Relaxed point defects in Ag2MgSiTe4 (I-4)

Each is one defect in a periodic cell, named by the atoms that it adds and removes. Nearby atoms may have rearranged, and its site needn't be the most stable one. Unless it was free, the lattice is the bulk crystal's, which may come from another functional.

One Ag vacancy (Ag15Mg8Si8Te32), relaxed in r2SCAN+rVV10:
63
Lattice="-12.692 0 0 0 -12.692 0 19.038 19.038 12.2144" pbc="T T T"
Si -9.534 -9.534 0.041
Si -3.158 -9.504 0.041
Si -9.549 -3.177 0.02
Si -3.143 -3.169 0.02
Ag -0.092 -6.497 0.136
Ag 0.092 0.151 0.136
Te -8.02 -8.036 1.434
Te -4.672 1.69 1.434
Te 1.686 -4.676 1.459
Te -4.618 -4.641 1.466
Te -8.074 -1.705 1.466
Te -1.686 -1.67 1.459
Te -1.606 -8.316 1.629
Te 1.606 1.97 1.629
Mg -3.083 -6.406 2.993
Ag 0 -3.173 3.048
Mg 3.083 0.06 2.993
Mg 3.113 -6.437 3.114
Ag -6.346 -3.173 3.054
Mg -3.113 0.09 3.114
Ag -6.346 3.173 3.059
Te -1.203 1.567 4.478
Te 1.203 4.779 4.478
Te 4.878 -4.901 4.641
Te -4.878 -1.445 4.641
Te 4.843 1.487 4.648
Te -4.843 4.859 4.648
Te -1.483 -4.847 4.673
Te 1.483 -1.499 4.673
Ag -3.022 3.081 5.971
Ag 3.022 3.265 5.971
Si -0.015 0.015 6.066
Si 6.342 0.03 6.087
Si 0.015 6.331 6.066
Si 6.35 6.316 6.087
Ag 3.199 9.504 6.121
Ag 9.493 9.534 6.121
Te 1.486 1.459 7.537
Te 7.855 1.509 7.494
Te 4.837 4.837 7.494
Te 11.206 4.887 7.537
Te 1.483 7.786 7.553
Te 7.805 7.788 7.558
Te 4.887 11.25 7.558
Te 11.209 11.252 7.553
Mg 12.692 3.173 9.14
Mg 6.346 3.173 9.161
Ag 3.208 6.329 9.152
Ag 9.502 6.311 9.17
Mg 6.346 9.519 9.181
Mg 12.692 9.519 9.161
Ag 3.19 12.727 9.17
Ag 9.484 12.709 9.152
Te 14.423 4.632 10.764
Te 8.01 4.682 10.828
Te 4.632 8.033 10.785
Te 10.959 8.036 10.768
Te 8.06 11.005 10.785
Te 14.425 11.002 10.768
Te 4.682 14.356 10.828
Te 10.961 14.406 10.764
Ag 12.707 12.718 12.2
Ag 12.677 19.012 12.2
